Relaxed structures: AlAs0.3125Sb0.6875/GaAs0.3125Sb0.6875 on GaAs0.3125Sb0.6875(110)

Each layer is strained to the substrate's lattice, and an alloy is one quasirandom cell.

Bulk AlAs0.3125Sb0.6875, strained in its (110) plane (16 Al, 5 As and 11 Sb atoms), relaxed in r2SCAN+rVV10:
32
Lattice="8.4372 0 0 0 11.932 0 0 0 8.5379" pbc="T T T"
Al 4.232 0.032 1.071
As 2.113 4.481 1.115
As 6.327 4.468 1.101
Al 8.432 5.798 1.08
Sb 2.1 10.43 1.107
Sb 6.338 10.433 1.108
Al 8.422 0.106 1.19
Al 4.23 5.86 1.175
Al 2.007 2.999 3.104
Sb 4.231 1.58 3.185
As 8.413 1.588 3.181
Al 6.417 3.077 3.192
As 4.241 7.347 3.18
Sb 8.426 7.377 3.185
Al 2.225 8.805 3.201
Al 6.221 8.829 3.186
Al 0.001 0.13 5.207
Al 4.322 5.936 5.221
Al 4.216 0.06 5.332
Sb 2.112 4.467 5.309
As 6.32 4.457 5.298
Al 8.327 5.876 5.331
Sb 2.102 10.434 5.293
Sb 6.336 10.439 5.292
Sb 4.239 1.577 7.488
Sb 8.42 1.564 7.484
Al 6.322 3.183 7.476
Sb 4.237 7.362 7.483
Sb 8.421 7.362 7.493
Al 2.098 8.926 7.467
Al 6.341 8.954 7.482
Al 2.118 3.109 7.589

Bulk GaAs0.3125Sb0.6875, strained in its (110) plane (5 As, 16 Ga and 11 Sb atoms), relaxed in r2SCAN+rVV10:
32
Lattice="8.4372 0 0 0 11.932 0 0 0 8.4456" pbc="T T T"
Ga 4.232 0.021 1.056
As 2.107 4.478 1.097
As 6.333 4.473 1.086
Ga 8.434 5.815 1.064
Sb 2.107 10.435 1.092
Sb 6.331 10.439 1.093
Ga 8.422 0.086 1.167
Ga 4.228 5.87 1.152
Sb 4.226 1.566 3.148
As 8.419 1.577 3.145
Ga 2.015 2.988 3.079
Ga 6.409 3.059 3.16
As 4.24 7.365 3.151
Sb 8.425 7.385 3.155
Ga 2.214 8.814 3.169
Ga 6.231 8.837 3.152
Ga 0.002 0.11 5.159
As 6.326 4.47 5.246
Ga 4.311 5.937 5.174
Sb 2.109 10.439 5.241
Sb 6.329 10.444 5.239
Ga 4.216 0.051 5.275
Sb 2.106 4.473 5.255
Ga 8.337 5.884 5.277
Sb 4.233 1.569 7.407
Sb 8.425 1.564 7.403
Ga 6.32 3.156 7.394
Sb 4.239 7.388 7.398
Sb 8.421 7.382 7.407
Ga 2.098 8.926 7.387
Ga 6.343 8.955 7.402
Ga 2.12 3.09 7.497

A superlattice of the two layers (32 Al, 20 As, 32 Ga and 44 Sb atoms), relaxed in r2SCAN:
128
Lattice="8.4372 0 0 0 11.932 0 0 0 33.9671" pbc="T T T"
Al 4.231 0.022 1.077
As 2.112 4.477 1.113
As 6.328 4.469 1.105
Al 8.432 5.793 1.082
Sb 2.101 10.42 1.113
Sb 6.337 10.425 1.114
Al 8.422 0.098 1.197
Al 4.229 5.855 1.176
Al 2.008 2.998 3.103
Sb 4.231 1.576 3.187
As 8.413 1.585 3.184
Al 6.416 3.075 3.193
As 4.241 7.341 3.185
Sb 8.426 7.371 3.189
Al 2.226 8.798 3.206
Al 6.221 8.822 3.191
Al 0.001 0.128 5.208
Al 4.322 5.931 5.225
Al 4.217 0.057 5.334
Sb 2.112 4.463 5.31
As 6.32 4.454 5.301
Al 8.327 5.871 5.333
Sb 2.101 10.432 5.293
Sb 6.336 10.437 5.293
Sb 4.239 1.575 7.488
Sb 8.421 1.561 7.484
Al 6.323 3.179 7.476
Sb 4.237 7.361 7.484
Sb 8.421 7.358 7.493
Al 2.097 8.923 7.467
Al 6.342 8.951 7.482
Al 2.117 3.106 7.589
Al 4.232 0.029 9.607
As 6.328 4.466 9.637
Al 8.432 5.795 9.618
Sb 2.1 10.428 9.643
Sb 6.338 10.431 9.645
Al 8.422 0.104 9.727
As 2.113 4.478 9.651
Al 4.23 5.857 9.709
Al 2.008 2.997 11.639
Sb 4.231 1.577 11.721
As 8.413 1.586 11.715
Al 6.416 3.074 11.726
As 4.241 7.343 11.716
Sb 8.427 7.373 11.722
Al 2.226 8.801 11.735
Al 6.221 8.824 11.72
Al 0.001 0.128 13.74
Sb 2.112 4.46 13.846
As 6.321 4.45 13.833
Al 4.322 5.928 13.755
Sb 2.101 10.432 13.822
Sb 6.336 10.437 13.822
Al 4.216 0.057 13.869
Al 8.327 5.868 13.865
Sb 4.237 1.572 16.025
Sb 8.422 1.56 16.018
Al 6.323 3.176 16.011
Sb 4.237 7.368 16.009
Sb 8.422 7.362 16.021
Al 2.097 8.927 15.996
Al 6.343 8.954 16.011
Al 2.117 3.103 16.127
Ga 4.233 0.03 18.129
Ga 8.433 5.819 18.143
Ga 8.422 0.095 18.239
As 2.109 4.482 18.175
As 6.333 4.473 18.158
Ga 4.231 5.875 18.225
Sb 2.106 10.445 18.161
Sb 6.332 10.447 18.164
Sb 4.226 1.569 20.223
As 8.418 1.581 20.219
Ga 2.016 2.993 20.158
Ga 6.406 3.062 20.234
As 4.241 7.371 20.223
Sb 8.425 7.391 20.23
Ga 2.214 8.821 20.239
Ga 6.231 8.844 20.224
Ga 0.002 0.112 22.232
Ga 4.31 5.94 22.247
Sb 2.105 4.477 22.332
As 6.326 4.474 22.321
Ga 8.336 5.888 22.35
Sb 2.109 10.441 22.316
Sb 6.328 10.447 22.315
Ga 4.216 0.054 22.351
Sb 4.233 1.572 24.484
Sb 8.426 1.565 24.478
Ga 6.321 3.157 24.469
Sb 4.239 7.392 24.472
Sb 8.421 7.384 24.482
Ga 2.097 8.929 24.463
Ga 6.345 8.959 24.478
Ga 2.118 3.093 24.573
Ga 4.232 0.024 26.579
As 2.107 4.481 26.619
As 6.333 4.476 26.607
Ga 8.433 5.819 26.588
Sb 2.107 10.437 26.614
Sb 6.331 10.441 26.617
Ga 8.422 0.09 26.691
Ga 4.229 5.875 26.673
Ga 2.016 2.994 28.604
Sb 4.226 1.568 28.672
As 8.418 1.58 28.67
Ga 6.407 3.063 28.683
As 4.241 7.369 28.675
Sb 8.425 7.389 28.679
Ga 2.215 8.818 28.694
Ga 6.231 8.842 28.678
Ga 0.002 0.112 30.683
Ga 4.31 5.943 30.7
Ga 4.216 0.055 30.799
Sb 2.105 4.481 30.779
As 6.326 4.477 30.771
Ga 8.336 5.891 30.8
Sb 2.109 10.441 30.77
Sb 6.328 10.448 30.769
Sb 4.234 1.576 32.93
Sb 8.424 1.566 32.928
Ga 6.322 3.159 32.915
Sb 4.239 7.386 32.931
Sb 8.42 7.379 32.938
Ga 2.097 8.924 32.915
Ga 6.344 8.954 32.929
Ga 2.118 3.095 33.016
